Relaxed structures: P4/nmm ZrSiSe(001) on Ibam V6Si5(010)

8 cells of ZrSiSe(001) on 3 of V6Si5(010), with [100] along [100]; the film is strained by +3.0% and −0.4% in the plane and −1.6% along its normal. The learned potential PET-MAD placed the film on the substrate, for up to three pairs of terminations. DFT then relaxed up to 6 Å on each side of the interface, with the rest of the substrate held and the rest of the film rigid, and the same atoms of each slab alone.

The interface (32 Se, 92 Si, 72 V and 32 Zr atoms), relaxed in r2SCAN+rVV10:
228
Lattice="0 7.4382 0 -14.3788 0 0 0 0 44.8" pbc="T T F"
Si -13.181 7.432 6.644
Si -10.784 7.436 6.636
Si -8.388 7.432 6.644
Si -5.992 7.436 6.636
Si -3.595 7.432 6.644
Si -1.199 7.436 6.636
Si -14.369 2.902 7.147
Si -9.576 2.902 7.147
Si -4.783 2.902 7.147
Si -11.995 4.533 7.147
Si -7.202 4.533 7.147
Si -2.409 4.533 7.147
V -11.978 1.952 7.34
V -7.185 1.952 7.34
V -2.392 1.952 7.34
V -9.594 5.478 7.342
V -4.801 5.478 7.342
V -0.008 5.478 7.342
V -14.377 0.916 8.707
V -9.584 0.916 8.707
V -4.791 0.916 8.707
V -11.981 6.521 8.709
V -7.188 6.521 8.709
V -2.395 6.521 8.709
V -13.18 3.721 9.221
V -10.783 3.719 9.213
V -8.387 3.721 9.221
V -5.99 3.719 9.213
V -3.594 3.721 9.221
V -1.197 3.719 9.213
Si -11.983 1.528 9.705
Si -7.19 1.528 9.705
Si -2.397 1.528 9.705
Si -9.586 5.909 9.705
Si -4.793 5.909 9.705
Si -0.001 5.909 9.705
Si -9.585 2.245 10.84
Si -4.792 2.245 10.84
Si 0.001 2.245 10.84
Si -11.981 5.193 10.842
Si -7.188 5.193 10.842
Si -2.395 5.193 10.842
V -13.181 0 11.226
V -10.783 0.001 11.226
V -8.389 0 11.226
V -5.99 0.001 11.226
V -3.596 0 11.226
V -1.197 0.001 11.226
V -11.982 2.871 11.953
V -7.189 2.871 11.953
V -2.397 2.871 11.953
V -9.586 4.567 11.953
V -4.793 4.567 11.953
V 0 4.567 11.953
Si -11.982 0.666 13.211
Si -7.189 0.666 13.211
Si -2.397 0.666 13.211
V -9.586 1.837 13.182
V -4.793 1.837 13.182
V 0 1.837 13.182
V -11.982 5.601 13.182
V -7.189 5.601 13.182
V -2.397 5.601 13.182
Si -9.586 6.773 13.211
Si -4.793 6.773 13.211
Si 0 6.773 13.211
Si -13.181 3.719 14.214
Si -10.784 3.719 14.214
Si -8.388 3.719 14.214
Si -5.991 3.719 14.214
Si -3.595 3.719 14.214
Si -1.198 3.719 14.214
Si -9.586 0.666 15.217
Si -4.793 0.666 15.217
Si 0 0.666 15.217
V -11.982 1.837 15.246
V -7.189 1.837 15.246
V -2.397 1.837 15.246
V -9.586 5.601 15.246
V -4.793 5.601 15.246
V 0 5.601 15.246
Si -11.982 6.773 15.217
Si -7.189 6.773 15.217
Si -2.397 6.773 15.217
V -9.58 2.869 16.455
V -4.793 2.857 16.496
V -0.006 2.869 16.454
V -11.982 4.581 16.498
V -7.196 4.569 16.454
V -2.39 4.569 16.455
V -8.388 0 17.221
V -5.981 0.004 17.218
V -3.606 0.003 17.218
V -1.198 0 17.221
V -13.17 7.434 17.219
V -10.795 7.434 17.218
Si -7.169 2.232 17.58
Si -2.418 2.233 17.58
Si -11.982 2.263 17.593
Si -14.358 5.205 17.58
Si -9.608 5.205 17.58
Si -4.792 5.176 17.593
Si -14.354 1.529 18.713
Si -9.612 1.529 18.714
Si -7.165 5.909 18.714
Si -2.422 5.909 18.714
Si -4.793 1.45 18.872
Si -11.982 5.988 18.873
V -8.388 3.719 19.074
V -1.198 3.719 19.074
V -13.181 3.75 19.204
V -10.784 3.75 19.206
V -5.992 3.688 19.202
V -3.594 3.688 19.206
V -7.281 0.888 19.714
V -2.306 0.887 19.713
V -11.984 0.975 19.744
V -4.795 6.462 19.745
V -9.495 6.551 19.714
V -0.091 6.551 19.713
V -14.333 1.909 21.053
V -9.63 1.911 21.053
V -7.144 5.53 21.053
V -2.444 5.526 21.053
Si -7.335 2.959 21.174
Si -2.247 2.956 21.176
Si -9.437 4.481 21.176
Si -0.148 4.481 21.174
V -4.795 1.961 21.278
Si -11.984 3.006 21.292
Si -4.797 4.429 21.292
V -11.984 5.475 21.278
Se -6.473 1.834 23.415
Se -3.122 1.834 23.415
Se -13.662 5.596 23.416
Se -10.311 5.596 23.415
Se -13.808 1.808 23.455
Se -10.166 1.808 23.455
Se -6.618 5.622 23.456
Se -2.976 5.622 23.455
Zr -8.393 3.715 24.405
Zr -1.203 3.715 24.405
Zr -11.987 0 24.517
Zr -11.987 3.71 24.469
Zr -4.797 3.72 24.47
Zr -8.392 7.434 24.48
Zr -4.798 7.43 24.517
Zr -1.203 7.434 24.48
Si -6.6 0 26.607
Si -2.996 0 26.607
Si -11.987 1.858 26.603
Si -8.382 1.86 26.57
Si -4.798 1.855 26.598
Si -1.213 1.86 26.57
Si -13.791 3.715 26.579
Si -10.183 3.715 26.58
Si -6.601 3.715 26.58
Si -2.994 3.715 26.58
Si -11.987 5.575 26.598
Si -8.403 5.57 26.57
Si -4.798 5.572 26.603
Si -1.193 5.57 26.57
Si -13.789 7.43 26.606
Si -10.185 7.43 26.607
Zr -13.784 1.855 28.741
Zr -10.19 1.855 28.741
Zr -6.595 1.855 28.741
Zr -3 1.855 28.741
Zr -13.784 5.574 28.741
Zr -10.19 5.574 28.741
Zr -6.595 5.574 28.741
Zr -3 5.574 28.741
Se -11.987 3.715 29.745
Se -8.392 3.715 29.745
Se -4.798 3.715 29.745
Se -1.203 3.715 29.745
Se -11.987 7.434 29.745
Se -8.392 7.434 29.745
Se -4.798 7.434 29.745
Se -1.203 7.434 29.745
Se -13.786 1.855 31.848
Se -10.191 1.855 31.848
Se -6.597 1.855 31.848
Se -3.002 1.855 31.848
Se -13.786 5.574 31.848
Se -10.191 5.574 31.848
Se -6.597 5.574 31.848
Se -3.002 5.574 31.848
Zr -11.989 3.715 32.851
Zr -8.394 3.715 32.851
Zr -4.799 3.715 32.851
Zr -1.204 3.715 32.851
Zr -11.989 7.434 32.851
Zr -8.394 7.434 32.851
Zr -4.799 7.434 32.851
Zr -1.204 7.434 32.851
Si -11.991 1.855 34.988
Si -8.396 1.855 34.988
Si -4.801 1.855 34.988
Si -1.206 1.855 34.988
Si -13.788 3.716 35.003
Si -10.194 3.716 35.003
Si -6.599 3.716 35.003
Si -3.004 3.716 35.003
Si -11.991 5.574 34.988
Si -8.396 5.574 34.988
Si -4.801 5.574 34.988
Si -1.206 5.574 34.988
Si -13.788 7.435 35.003
Si -10.194 7.435 35.003
Si -6.599 7.435 35.003
Si -3.004 7.435 35.003
Zr -13.786 1.856 37.134
Zr -10.191 1.856 37.134
Zr -6.596 1.856 37.134
Zr -3.001 1.856 37.134
Zr -13.786 5.575 37.134
Zr -10.191 5.575 37.134
Zr -6.596 5.575 37.134
Zr -3.001 5.575 37.134
Se -11.987 3.716 38.235
Se -8.392 3.716 38.235
Se -4.798 3.716 38.235
Se -1.203 3.716 38.235
Se -11.987 7.436 38.235
Se -8.392 7.436 38.235
Se -4.798 7.436 38.235
Se -1.203 7.436 38.235

The strained slab of P4/nmm ZrSiSe(001) alone (32 Se, 32 Si and 32 Zr atoms), relaxed in r2SCAN+rVV10:
96
Lattice="0 7.4382 0 -14.3788 0 0 0 0 28" pbc="T T F"
Se -13.786 1.854 6.558
Se -10.192 1.853 6.559
Se -6.598 1.855 6.558
Se -3.002 1.854 6.559
Se -13.786 5.574 6.558
Se -10.192 5.572 6.559
Se -6.597 5.574 6.558
Se -3.002 5.574 6.559
Zr -11.99 3.714 7.662
Zr -8.396 3.715 7.662
Zr -4.801 3.715 7.662
Zr -1.205 3.714 7.662
Zr -11.99 7.434 7.662
Zr -8.395 7.434 7.662
Zr -4.8 7.433 7.662
Zr -1.205 7.433 7.662
Si -11.991 1.855 9.796
Si -8.397 1.856 9.796
Si -4.802 1.856 9.796
Si -1.207 1.856 9.796
Si -13.789 3.713 9.809
Si -10.194 3.713 9.809
Si -6.6 3.713 9.809
Si -3.006 3.713 9.809
Si -11.99 5.574 9.796
Si -8.397 5.575 9.796
Si -4.802 5.574 9.796
Si -1.207 5.574 9.796
Si -13.789 7.432 9.809
Si -10.194 7.432 9.809
Si -6.599 7.433 9.809
Si -3.005 7.432 9.809
Zr -13.787 1.854 11.948
Zr -10.192 1.854 11.948
Zr -6.597 1.854 11.948
Zr -3.003 1.854 11.948
Zr -13.787 5.573 11.948
Zr -10.192 5.573 11.948
Zr -6.597 5.573 11.948
Zr -3.003 5.573 11.948
Se -11.989 3.714 12.952
Se -8.394 3.714 12.952
Se -4.8 3.714 12.952
Se -1.205 3.714 12.952
Se -11.989 7.433 12.952
Se -8.394 7.433 12.952
Se -4.8 7.433 12.952
Se -1.205 7.433 12.952
Se -13.788 1.854 15.055
Se -10.194 1.854 15.055
Se -6.599 1.854 15.055
Se -3.004 1.854 15.055
Se -13.788 5.573 15.055
Se -10.194 5.573 15.055
Se -6.599 5.573 15.055
Se -3.004 5.573 15.055
Zr -11.991 3.714 16.058
Zr -8.396 3.714 16.058
Zr -4.801 3.714 16.058
Zr -1.207 3.714 16.058
Zr -11.991 7.433 16.058
Zr -8.396 7.433 16.058
Zr -4.801 7.433 16.058
Zr -1.207 7.433 16.058
Si -11.993 1.854 18.196
Si -8.398 1.854 18.196
Si -4.803 1.854 18.196
Si -1.209 1.854 18.196
Si -13.79 3.715 18.21
Si -10.196 3.715 18.21
Si -6.601 3.715 18.21
Si -3.006 3.715 18.21
Si -11.993 5.573 18.196
Si -8.398 5.573 18.196
Si -4.803 5.573 18.196
Si -1.209 5.573 18.196
Si -13.79 7.434 18.21
Si -10.196 7.434 18.21
Si -6.601 7.434 18.21
Si -3.006 7.434 18.21
Zr -13.788 1.855 20.341
Zr -10.193 1.855 20.341
Zr -6.598 1.855 20.341
Zr -3.004 1.855 20.341
Zr -13.788 5.574 20.341
Zr -10.193 5.574 20.341
Zr -6.598 5.574 20.341
Zr -3.004 5.574 20.341
Se -11.989 3.715 21.442
Se -8.395 3.715 21.442
Se -4.8 3.715 21.442
Se -1.205 3.715 21.442
Se -11.989 7.434 21.442
Se -8.395 7.434 21.442
Se -4.8 7.434 21.442
Se -1.205 7.434 21.442

The interface (32 Se, 92 Si, 72 V and 32 Zr atoms), relaxed in r2SCAN+rVV10:
228
Lattice="0 7.4382 0 -14.3788 0 0 0 0 44.8" pbc="T T F"
Si -13.173 7.424 6.617
Si -8.38 7.424 6.617
Si -3.587 7.424 6.617
Si -14.169 2.88 7.07
Si -9.376 2.88 7.07
Si -4.583 2.88 7.07
Si -12.198 4.568 7.068
Si -7.405 4.568 7.068
Si -2.612 4.568 7.068
V -11.797 1.919 7.27
V -7.005 1.919 7.27
V -2.212 1.919 7.27
V -9.783 5.519 7.273
V -4.99 5.519 7.273
V -0.197 5.519 7.273
V -9.627 0.894 8.636
V -4.834 0.894 8.636
V -0.041 0.894 8.636
V -11.937 6.542 8.645
V -7.144 6.542 8.645
V -2.351 6.542 8.645
V -10.784 3.72 9.058
V -5.991 3.72 9.058
V -1.198 3.72 9.058
V -13.18 3.722 9.191
V -8.387 3.722 9.191
V -3.594 3.722 9.191
Si -11.989 1.529 9.617
Si -7.196 1.529 9.617
Si -2.403 1.529 9.617
Si -14.374 5.91 9.619
Si -9.581 5.91 9.619
Si -4.788 5.91 9.619
Si -9.601 2.245 10.757
Si -4.809 2.245 10.757
Si -0.016 2.245 10.757
Si -11.964 5.192 10.761
Si -7.172 5.192 10.761
Si -2.379 5.192 10.761
V -13.181 0.001 11.141
V -10.783 0.001 11.145
V -8.388 0.001 11.141
V -5.99 0.001 11.145
V -3.595 0.001 11.141
V -1.198 0.001 11.145
V -11.982 2.871 11.872
V -7.189 2.871 11.872
V -2.397 2.871 11.872
V -9.586 4.567 11.872
V -4.793 4.567 11.872
V 0 4.567 11.872
Si -11.982 0.666 13.131
Si -7.189 0.666 13.131
Si -2.397 0.666 13.131
V -9.586 1.837 13.102
V -4.793 1.837 13.102
V 0 1.837 13.102
V -11.982 5.601 13.102
V -7.189 5.601 13.102
V -2.397 5.601 13.102
Si -9.586 6.773 13.131
Si -4.793 6.773 13.131
Si 0 6.773 13.131
Si -13.181 3.719 14.134
Si -10.784 3.719 14.134
Si -8.388 3.719 14.134
Si -5.991 3.719 14.134
Si -3.595 3.719 14.134
Si -1.198 3.719 14.134
Si -9.586 0.666 15.137
Si -4.793 0.666 15.137
Si 0 0.666 15.137
Si -11.982 6.773 15.137
Si -7.189 6.773 15.137
Si -2.397 6.773 15.137
V -11.982 1.837 15.166
V -7.189 1.837 15.166
V -2.397 1.837 15.166
V -9.586 5.601 15.166
V -4.793 5.601 15.166
V 0 5.601 15.166
V -9.597 2.831 16.429
V -14.367 2.864 16.402
V -4.798 2.869 16.378
V -11.996 4.575 16.404
V -7.189 4.568 16.377
V -2.388 4.607 16.425
V -13.181 0.002 17.148
V -3.59 0.011 17.133
V -1.205 0.02 17.144
V -10.777 7.422 17.148
V -8.396 7.427 17.136
V -5.992 7.437 17.114
Si -12.003 2.229 17.515
Si -7.221 2.232 17.497
Si -2.427 2.287 17.496
Si -14.363 5.213 17.515
Si -9.559 5.152 17.496
Si -4.763 5.202 17.496
Si -4.819 1.545 18.62
Si -7.164 5.887 18.618
Si -0.019 1.549 18.694
Si -11.967 5.894 18.696
Si -2.405 5.977 18.747
Si -9.578 1.459 18.768
V -5.994 3.716 19.003
V -13.184 3.722 19.115
V -10.77 3.673 19.065
V -1.218 3.767 19.062
V -8.37 3.686 19.156
V -3.616 3.749 19.158
V -7.209 0.853 19.596
V -2.52 1.042 19.644
V -9.46 6.394 19.644
V -4.764 6.572 19.6
V -12.031 0.858 19.665
V -14.339 6.588 19.663
V -4.615 1.946 20.99
V -7.368 5.486 20.987
V -14.227 2.096 21.063
Si -6.943 2.87 21.112
Si -5.054 4.547 21.12
V -12.145 5.351 21.067
V -9.395 1.863 21.24
Si -11.82 2.821 21.151
Si -2.229 3.092 21.238
Si -9.755 4.357 21.238
Si -0.182 4.635 21.153
V -2.622 5.594 21.197
Si -1.308 0.153 21.49
Si -10.678 7.283 21.481
Si -5.989 7.433 21.56
Se -7.881 1.853 23.456
Se -4.146 1.85 23.485
Se -0.486 1.853 23.539
Se -11.451 5.585 23.537
Se -7.797 5.588 23.488
Se -4.062 5.588 23.452
Se -11.373 1.905 23.634
Se -0.546 5.533 23.651
Zr -9.608 0.016 24.542
Zr -5.97 0 24.502
Zr -9.575 3.729 24.55
Zr -5.969 3.72 24.474
Zr -2.362 3.711 24.547
Zr -2.327 7.42 24.537
Zr -13.157 -0.001 24.628
Zr -13.155 3.718 24.622
Si -5.973 1.867 26.64
Si -5.964 5.571 26.64
Si -11.36 0.001 26.706
Si -7.772 0.002 26.663
Si -0.576 0 26.706
Si -13.157 1.857 26.702
Si -9.561 1.864 26.675
Si -2.373 1.853 26.669
Si -11.357 3.728 26.705
Si -7.758 3.722 26.659
Si -4.179 3.717 26.657
Si -0.58 3.709 26.704
Si -13.158 5.581 26.703
Si -9.565 5.586 26.671
Si -2.377 5.575 26.674
Si -4.166 7.437 26.661
Zr -11.361 1.86 28.829
Zr -7.766 1.86 28.829
Zr -4.171 1.86 28.829
Zr -0.577 1.86 28.829
Zr -11.361 5.579 28.829
Zr -7.766 5.579 28.829
Zr -4.171 5.579 28.829
Zr -0.577 5.579 28.829
Se -13.158 0 29.832
Se -9.563 0 29.832
Se -5.969 0 29.832
Se -2.374 0 29.832
Se -13.158 3.719 29.832
Se -9.563 3.719 29.832
Se -5.969 3.719 29.832
Se -2.374 3.719 29.832
Se -11.363 1.86 31.936
Se -7.768 1.86 31.936
Se -4.173 1.86 31.936
Se -0.579 1.86 31.936
Se -11.363 5.579 31.936
Se -7.768 5.579 31.936
Se -4.173 5.579 31.936
Se -0.579 5.579 31.936
Zr -13.16 0 32.939
Zr -9.565 0 32.939
Zr -5.97 0 32.939
Zr -2.376 0 32.939
Zr -13.16 3.719 32.939
Zr -9.565 3.719 32.939
Zr -5.97 3.719 32.939
Zr -2.376 3.719 32.939
Si -11.365 0.001 35.091
Si -7.77 0.001 35.091
Si -4.175 0.001 35.091
Si -0.581 0.001 35.091
Si -13.162 1.86 35.076
Si -9.567 1.86 35.076
Si -5.972 1.86 35.076
Si -2.378 1.86 35.076
Si -11.365 3.72 35.091
Si -7.77 3.72 35.091
Si -4.175 3.72 35.091
Si -0.581 3.72 35.091
Si -13.162 5.579 35.076
Si -9.567 5.579 35.076
Si -5.972 5.579 35.076
Si -2.378 5.579 35.076
Zr -11.362 1.861 37.222
Zr -7.767 1.861 37.222
Zr -4.173 1.861 37.222
Zr -0.578 1.861 37.222
Zr -11.362 5.58 37.222
Zr -7.767 5.58 37.222
Zr -4.173 5.58 37.222
Zr -0.578 5.58 37.222
Se -13.158 0.002 38.323
Se -9.563 0.002 38.323
Se -5.969 0.002 38.323
Se -2.374 0.002 38.323
Se -13.158 3.721 38.323
Se -9.563 3.721 38.323
Se -5.969 3.721 38.323
Se -2.374 3.721 38.323

The interface (32 Se, 92 Si, 72 V and 32 Zr atoms), relaxed in r2SCAN+rVV10:
228
Lattice="0 7.4382 0 -14.3788 0 0 0 0 44.8" pbc="T T F"
Si -9.607 2.871 6.73
Si -4.814 2.871 6.73
Si -0.021 2.871 6.73
Si -11.963 4.57 6.73
Si -7.17 4.57 6.73
Si -2.377 4.57 6.73
V -11.997 1.885 6.983
V -7.204 1.885 6.983
V -2.411 1.885 6.983
V -14.361 5.549 6.979
V -9.569 5.549 6.979
V -4.776 5.549 6.979
V -9.587 0.887 8.277
V -4.794 0.887 8.277
V -0.001 0.887 8.277
V -11.984 6.549 8.277
V -7.191 6.549 8.277
V -2.398 6.549 8.277
V -13.178 3.719 8.774
V -10.783 3.718 8.787
V -8.385 3.719 8.774
V -5.99 3.718 8.787
V -3.592 3.719 8.774
V -1.197 3.718 8.787
Si -11.984 1.514 9.288
Si -7.191 1.514 9.288
Si -2.398 1.514 9.288
Si -9.586 5.923 9.286
Si -4.793 5.923 9.286
Si 0 5.923 9.286
Si -14.375 2.24 10.411
Si -9.582 2.24 10.411
Si -4.789 2.24 10.411
Si -11.983 5.196 10.413
Si -7.19 5.196 10.413
Si -2.397 5.196 10.413
V -13.181 7.437 10.803
V -10.784 7.437 10.804
V -8.388 7.437 10.803
V -5.991 7.437 10.804
V -3.595 7.437 10.803
V -1.198 7.437 10.804
V -11.981 2.872 11.556
V -7.188 2.872 11.556
V -2.395 2.872 11.556
V -9.585 4.564 11.558
V -4.792 4.564 11.558
V 0.001 4.564 11.558
Si -11.982 0.666 12.784
Si -7.189 0.666 12.784
Si -2.397 0.666 12.784
V -9.586 1.837 12.755
V -4.793 1.837 12.755
V 0 1.837 12.755
V -11.982 5.601 12.755
V -7.189 5.601 12.755
V -2.397 5.601 12.755
Si -9.586 6.773 12.784
Si -4.793 6.773 12.784
Si 0 6.773 12.784
Si -13.181 3.719 13.787
Si -10.784 3.719 13.787
Si -8.388 3.719 13.787
Si -5.991 3.719 13.787
Si -3.595 3.719 13.787
Si -1.198 3.719 13.787
Si -9.586 0.666 14.79
Si -4.793 0.666 14.79
Si 0 0.666 14.79
V -11.982 1.837 14.819
V -7.189 1.837 14.819
V -2.397 1.837 14.819
V -9.586 5.601 14.819
V -4.793 5.601 14.819
V 0 5.601 14.819
Si -11.982 6.773 14.79
Si -7.189 6.773 14.79
Si -2.397 6.773 14.79
V -9.586 2.871 16.049
V -4.793 2.871 16.049
V 0 2.871 16.049
V -11.982 4.567 16.049
V -7.189 4.567 16.049
V -2.397 4.567 16.049
V -13.181 0 16.799
V -10.787 0.009 16.779
V -8.385 0.008 16.779
V -5.991 0 16.799
V -3.597 7.429 16.779
V -1.196 7.43 16.779
Si -12.007 2.255 17.148
Si -7.165 2.255 17.148
Si -14.354 5.183 17.148
Si -4.817 5.183 17.148
Si -2.397 2.212 17.162
Si -9.586 5.226 17.162
Si -9.586 1.518 18.312
Si -4.792 1.522 18.344
Si -0.001 1.522 18.346
Si -11.981 5.916 18.345
Si -7.191 5.916 18.345
Si -2.396 5.92 18.312
V -10.78 3.721 18.686
V -8.392 3.721 18.686
V -3.59 3.717 18.686
V -1.203 3.717 18.686
V -13.181 3.719 18.824
V -5.991 3.719 18.824
V -11.931 1 19.27
V -7.239 1 19.27
V -4.742 6.438 19.269
V -0.05 6.438 19.27
V -2.397 0.997 19.38
V -9.586 6.441 19.38
V -9.586 1.905 20.745
V -2.397 5.533 20.744
V -14.294 2.06 20.789
V -4.88 2.059 20.786
Si -2.398 3.029 20.796
Si -9.586 4.41 20.796
V -12.068 5.379 20.789
V -7.103 5.377 20.788
Si -11.78 2.989 20.856
Si -7.393 2.987 20.855
Si -4.589 4.449 20.855
Si -0.202 4.45 20.855
Si -13.181 0.001 21.034
Si -5.991 7.437 21.034
Si -3.657 0.049 21.344
Si -1.136 0.049 21.343
Si -10.846 7.389 21.344
Si -8.325 7.389 21.344
Se -13.216 1.904 23.322
Se -5.958 1.904 23.322
Se -13.147 5.535 23.322
Se -6.027 5.534 23.322
Se -9.587 1.948 23.398
Se -2.398 5.491 23.398
Se -2.398 1.901 23.522
Se -9.587 5.538 23.522
Zr -11.363 0.006 24.39
Zr -7.811 0.006 24.39
Zr -11.395 3.738 24.446
Zr -7.78 3.737 24.446
Zr -4.205 3.702 24.447
Zr -0.59 3.702 24.446
Zr -4.174 7.434 24.39
Zr -0.622 7.433 24.39
Si -13.182 0 26.533
Si -5.992 0 26.533
Si -11.383 1.86 26.535
Si -7.791 1.86 26.535
Si -4.194 5.58 26.535
Si -0.602 5.58 26.535
Si -9.587 0.015 26.551
Si -4.203 1.855 26.551
Si -0.593 1.855 26.551
Si -13.182 3.72 26.564
Si -9.587 3.718 26.575
Si -5.993 3.72 26.564
Si -2.398 3.721 26.575
Si -11.393 5.585 26.551
Si -7.782 5.585 26.551
Si -2.398 7.424 26.551
Zr -13.182 1.86 28.701
Zr -9.587 1.86 28.701
Zr -5.993 1.86 28.701
Zr -2.398 1.86 28.701
Zr -13.182 5.579 28.701
Zr -9.587 5.579 28.701
Zr -5.993 5.579 28.701
Zr -2.398 5.579 28.701
Se -11.384 0 29.705
Se -7.79 0 29.705
Se -4.195 0 29.705
Se -0.6 0 29.705
Se -11.384 3.719 29.705
Se -7.79 3.719 29.705
Se -4.195 3.719 29.705
Se -0.6 3.719 29.705
Se -13.184 1.86 31.808
Se -9.589 1.86 31.808
Se -5.994 1.86 31.808
Se -2.4 1.86 31.808
Se -13.184 5.579 31.808
Se -9.589 5.579 31.808
Se -5.994 5.579 31.808
Se -2.4 5.579 31.808
Zr -11.386 0 32.811
Zr -7.791 0 32.811
Zr -4.197 0 32.811
Zr -0.602 0 32.811
Zr -11.386 3.719 32.811
Zr -7.791 3.719 32.811
Zr -4.197 3.719 32.811
Zr -0.602 3.719 32.811
Si -11.388 1.86 34.949
Si -7.793 1.86 34.949
Si -4.199 1.86 34.949
Si -0.604 1.86 34.949
Si -11.388 5.579 34.949
Si -7.793 5.579 34.949
Si -4.199 5.579 34.949
Si -0.604 5.579 34.949
Si -13.186 0.001 34.963
Si -9.591 0.001 34.963
Si -5.996 0.001 34.963
Si -2.402 0.001 34.963
Si -13.186 3.72 34.963
Si -9.591 3.72 34.963
Si -5.996 3.72 34.963
Si -2.402 3.72 34.963
Zr -13.183 1.861 37.095
Zr -9.588 1.861 37.095
Zr -5.994 1.861 37.095
Zr -2.399 1.861 37.095
Zr -13.183 5.58 37.095
Zr -9.588 5.58 37.095
Zr -5.994 5.58 37.095
Zr -2.399 5.58 37.095
Se -11.384 0.002 38.195
Se -7.79 0.002 38.195
Se -4.195 0.002 38.195
Se -0.6 0.002 38.195
Se -11.384 3.721 38.195
Se -7.79 3.721 38.195
Se -4.195 3.721 38.195
Se -0.6 3.721 38.195
